Relaxed structures from a DFT study of a free-standing 0.67 nm thick (100) film of Mo3Si (Pm-3n); 5 atomic layers, both faces Mo/Si-terminated

They can include metastable forms, forms that only their symmetry keeps from distorting, and reference structures, such as a clean host or a free molecule. Many lattices were held, and may come from another functional.

A bulk crystal (Mo3Si), relaxed in r2SCAN with the lattice free:
{"group": "Pm-3n", "cell": {"a": 4.889}, "sites": [["Mo", "6d", 0, 0.25, 0.5], ["Si", "2a", 0, 0, 0]]}

A bulk crystal (Mo3Si), relaxed in PBEsol with the lattice free:
{"group": "Pm-3n", "cell": {"a": 4.861}, "sites": [["Mo", "6d", 0, 0.25, 0.5], ["Si", "2a", 0, 0, 0]]}

A bulk crystal (Mo3Si), relaxed in RPBE with the lattice free:
{"group": "Pm-3n", "cell": {"a": 4.925}, "sites": [["Mo", "6c", 0, 0.5, 0.25], ["Si", "2a", 0, 0, 0]]}

A film (8 Mo and 3 Si atoms), relaxed in PBEsol:
11
Lattice="4.8891 0 0 0 4.8891 0 0 0 19.9" pbc="T T F"
Si 2.445 2.445 7.577
Mo 1.241 0 7.713
Mo 3.648 0 7.713
Mo 0 2.445 8.645
Si 0 0 9.95
Mo 2.445 1.236 9.95
Mo 2.445 3.653 9.95
Mo 0 2.445 11.255
Mo 1.241 0 12.187
Mo 3.648 0 12.187
Si 2.445 2.445 12.323

A film (8 Mo and 3 Si atoms), relaxed in r2SCAN:
11
Lattice="4.8891 0 0 0 4.8891 0 0 0 19.9" pbc="T T F"
Si 2.445 2.445 7.565
Mo 1.24 0 7.687
Mo 3.649 0 7.687
Mo 0 2.445 8.636
Si 0 0 9.95
Mo 2.445 1.236 9.95
Mo 2.445 3.653 9.95
Mo 0 2.445 11.264
Mo 1.24 0 12.213
Mo 3.649 0 12.213
Si 2.445 2.445 12.335
